Relaxed crystal structures

LiIn(CN2)2 (Pbcn), relaxed in r2SCAN:
{"group": "Pbcn", "cell": {"a": 9.567, "b": 6.756, "c": 5.866}, "sites": [["Li", "4c", 0, 0.1129, 0.25], ["In", "4c", 0, 0.6326, 0.25], ["C", "8d", 0.2505, 0.1219, 0.5833], ["N", "8d", 0.124, 0.1284, 0.5908], ["N", "8d", 0.1204, 0.388, 0.0749]]}

CsB4CN3 (Cmcm), relaxed in r2SCAN:
{"group": "Cmcm", "cell": {"a": 5.122, "b": 8.865, "c": 12.073}, "sites": [["Cs", "4a", 0, 0, 0], ["C", "4c", 0, 0.1939, 0.25], ["B", "4c", 0, 0.3613, 0.25], ["B", "4c", 0, 0.86, 0.25], ["B", "8g", 0.2515, 0.1108, 0.25], ["N", "4c", 0, 0.6939, 0.25], ["N", "8g", 0.2501, 0.9443, 0.25]]}

PbCN2 (Pnma), relaxed in r2SCAN:
{"group": "Pnma", "cell": {"a": 5.543, "b": 3.865, "c": 12.033}, "sites": [["Pb", "4c", 0.1136, 0.25, 0.1336], ["N", "4c", 0.1725, 0.25, 0.9402], ["C", "4c", 0.3808, 0.25, 0.9019], ["N", "4c", 0.5802, 0.25, 0.8601]]}

Cs2B9C2N7 (Amm2), relaxed in r2SCAN:
{"group": "Amm2", "cell": {"a": 6.051, "b": 7.66, "c": 13.27}, "sites": [["Cs", "2a", 0, 0, 0.022], ["Cs", "2a", 0, 0, 0.3447], ["C", "2b", 0.5, 0, 0.1356], ["C", "2b", 0.5, 0, 0.4689], ["N", "2b", 0.5, 0, 0.8025], ["N", "4e", 0.5, 0.335, 0.1372], ["N", "4e", 0.5, 0.335, 0.4679], ["N", "4e", 0.5, 0.3307, 0.8026], ["B", "2b", 0.5, 0, 0.2478], ["B", "2b", 0.5, 0, 0.5819], ["B", "2b", 0.5, 0, 0.9133], ["B", "4e", 0.5, 0.3332, 0.2463], ["B", "4e", 0.5, 0.3301, 0.5802], ["B", "4e", 0.5, 0.3312, 0.913]]}

Rb2B9C2N7 (Amm2), relaxed in r2SCAN:
{"group": "Amm2", "cell": {"a": 5.685, "b": 7.66, "c": 13.269}, "sites": [["Rb", "2a", 0, 0, 0.025], ["Rb", "2a", 0, 0, 0.3474], ["C", "2b", 0.5, 0, 0.1331], ["C", "2b", 0.5, 0, 0.4664], ["N", "2b", 0.5, 0, 0.7999], ["N", "4e", 0.5, 0.335, 0.1347], ["N", "4e", 0.5, 0.335, 0.4654], ["N", "4e", 0.5, 0.3307, 0.8], ["B", "2b", 0.5, 0, 0.2452], ["B", "2b", 0.5, 0, 0.5794], ["B", "2b", 0.5, 0, 0.9106], ["B", "4e", 0.5, 0.3334, 0.2438], ["B", "4e", 0.5, 0.3299, 0.5778], ["B", "4e", 0.5, 0.3311, 0.9105]]}

Rb2B9C2N7 (Cmcm), relaxed in r2SCAN:
{"group": "Cmcm", "cell": {"a": 7.66, "b": 13.27, "c": 11.37}, "sites": [["Rb", "8f", 0, 0.1604, 0.0012], ["C", "4c", 0, 0.949, 0.25], ["C", "4c", 0, 0.2823, 0.25], ["N", "4c", 0, 0.6158, 0.25], ["N", "8g", 0.335, 0.9506, 0.25], ["N", "8g", 0.3351, 0.2813, 0.25], ["N", "8g", 0.3307, 0.616, 0.25], ["B", "4c", 0, 0.0611, 0.25], ["B", "4c", 0, 0.3954, 0.25], ["B", "4c", 0, 0.7265, 0.25], ["B", "8g", 0.3334, 0.0597, 0.25], ["B", "8g", 0.33, 0.3936, 0.25], ["B", "8g", 0.3311, 0.7264, 0.25]]}

Rb2B9C2N7 (Amm2), relaxed in r2SCAN:
{"group": "Amm2", "cell": {"a": 5.674, "b": 22.983, "c": 4.42}, "sites": [["Rb", "4d", 0, 0.1144, 0], ["C", "4e", 0.5, 0.1117, 0.3809], ["N", "2b", 0.5, 0, 0.3807], ["N", "4e", 0.5, 0.2237, 0.381], ["N", "4e", 0.5, 0.3324, 0.3821], ["N", "4e", 0.5, 0.4453, 0.3817], ["B", "2b", 0.5, 0, 0.7106], ["B", "4e", 0.5, 0.1111, 0.7177], ["B", "4e", 0.5, 0.222, 0.7124], ["B", "4e", 0.5, 0.3316, 0.7152], ["B", "4e", 0.5, 0.4451, 0.7149]]}

Cs2B9C2N7 (Amm2), relaxed in r2SCAN:
{"group": "Amm2", "cell": {"a": 6.043, "b": 22.985, "c": 4.42}, "sites": [["Cs", "4d", 0, 0.1151, 0.98], ["C", "4e", 0.5, 0.1117, 0.3874], ["N", "2b", 0.5, 0, 0.3868], ["N", "4e", 0.5, 0.2237, 0.3872], ["N", "4e", 0.5, 0.3324, 0.3883], ["N", "4e", 0.5, 0.4453, 0.3879], ["B", "2b", 0.5, 0, 0.7169], ["B", "4e", 0.5, 0.1111, 0.7243], ["B", "4e", 0.5, 0.222, 0.7187], ["B", "4e", 0.5, 0.3317, 0.7212], ["B", "4e", 0.5, 0.4451, 0.7209]]}
